Relaxed crystal structures

Bi2In3S7 (Cmc21), relaxed in r2SCAN+rVV10:
{"group": "Cmc2_1", "cell": {"a": 24.16, "b": 6.803, "c": 7.16}, "sites": [["Bi", "8b", 0.1072, 0.2453, 0], ["In", "4a", 0, 0.2123, 0.4784], ["In", "8b", 0.1978, 0.2471, 0.4298], ["S", "4a", 0, 0.1252, 0.8241], ["S", "8b", 0.0865, 0.3797, 0.3722], ["S", "8b", 0.1591, 0.0525, 0.7179], ["S", "8b", 0.2095, 0.3998, 0.0768]]}

SrInBi (Pnma), relaxed in r2SCAN+rVV10:
{"group": "Pnma", "cell": {"a": 8.256, "b": 5.033, "c": 10.002}, "sites": [["Sr", "4c", 0.1431, 0.25, 0.1739], ["In", "4c", 0.4911, 0.25, 0.9328], ["Bi", "4c", 0.1426, 0.25, 0.835]]}

SrInBi (P4/nmm), relaxed in r2SCAN+rVV10:
{"group": "P4/nmm", "origin": 2, "cell": {"a": 4.705, "c": 9.749}, "sites": [["Sr", "2c", 0.25, 0.25, 0.817], ["Bi", "2c", 0.25, 0.25, 0.1624], ["In", "2c", 0.25, 0.25, 0.4536]]}

K2In7Bi (P-4m2), relaxed in r2SCAN+rVV10:
{"group": "P-4m2", "cell": {"a": 4.997, "c": 12.343}, "sites": [["K", "2g", 0, 0.5, 0.2458], ["In", "1a", 0, 0, 0], ["In", "1b", 0.5, 0.5, 0], ["In", "1c", 0.5, 0.5, 0.5], ["In", "2g", 0, 0.5, 0.6405], ["In", "2g", 0, 0.5, 0.8693], ["Bi", "1d", 0, 0, 0.5]]}

K2In7Bi (P4mm), relaxed in r2SCAN+rVV10:
{"group": "P4mm", "cell": {"a": 4.998, "c": 12.431}, "sites": [["K", "1a", 0, 0, 0], ["K", "1b", 0.5, 0.5, 0.5086], ["In", "2c", 0.5, 0, 0.2418], ["In", "2c", 0.5, 0, 0.7597], ["Bi", "1a", 0, 0, 0.3926], ["In", "1a", 0, 0, 0.6333], ["In", "1b", 0.5, 0.5, 0.8909], ["In", "1b", 0.5, 0.5, 0.1178]]}

BaInBi (P3m1), relaxed in r2SCAN+rVV10:
{"group": "P3m1", "cell": {"a": 4.881, "c": 5.402}, "sites": [["Ba", "1a", 0, 0, 0], ["In", "1b", "1/3", "2/3", 0.3742], ["Bi", "1c", "2/3", "1/3", 0.5986]]}

BaInBi (P3m1), relaxed in r2SCANh:
{"group": "P3m1", "cell": {"a": 4.89, "c": 5.496}, "sites": [["Ba", "1a", 0, 0, 0], ["In", "1b", "1/3", "2/3", 0.3784], ["Bi", "1c", "2/3", "1/3", 0.5993]]}

BaInBi (Pnma), relaxed in r2SCAN+rVV10:
{"group": "Pnma", "cell": {"a": 8.49, "b": 5.246, "c": 10.141}, "sites": [["Ba", "4c", 0.1407, 0.25, 0.1705], ["In", "4c", 0.4924, 0.25, 0.9334], ["Bi", "4c", 0.1492, 0.25, 0.8296]]}
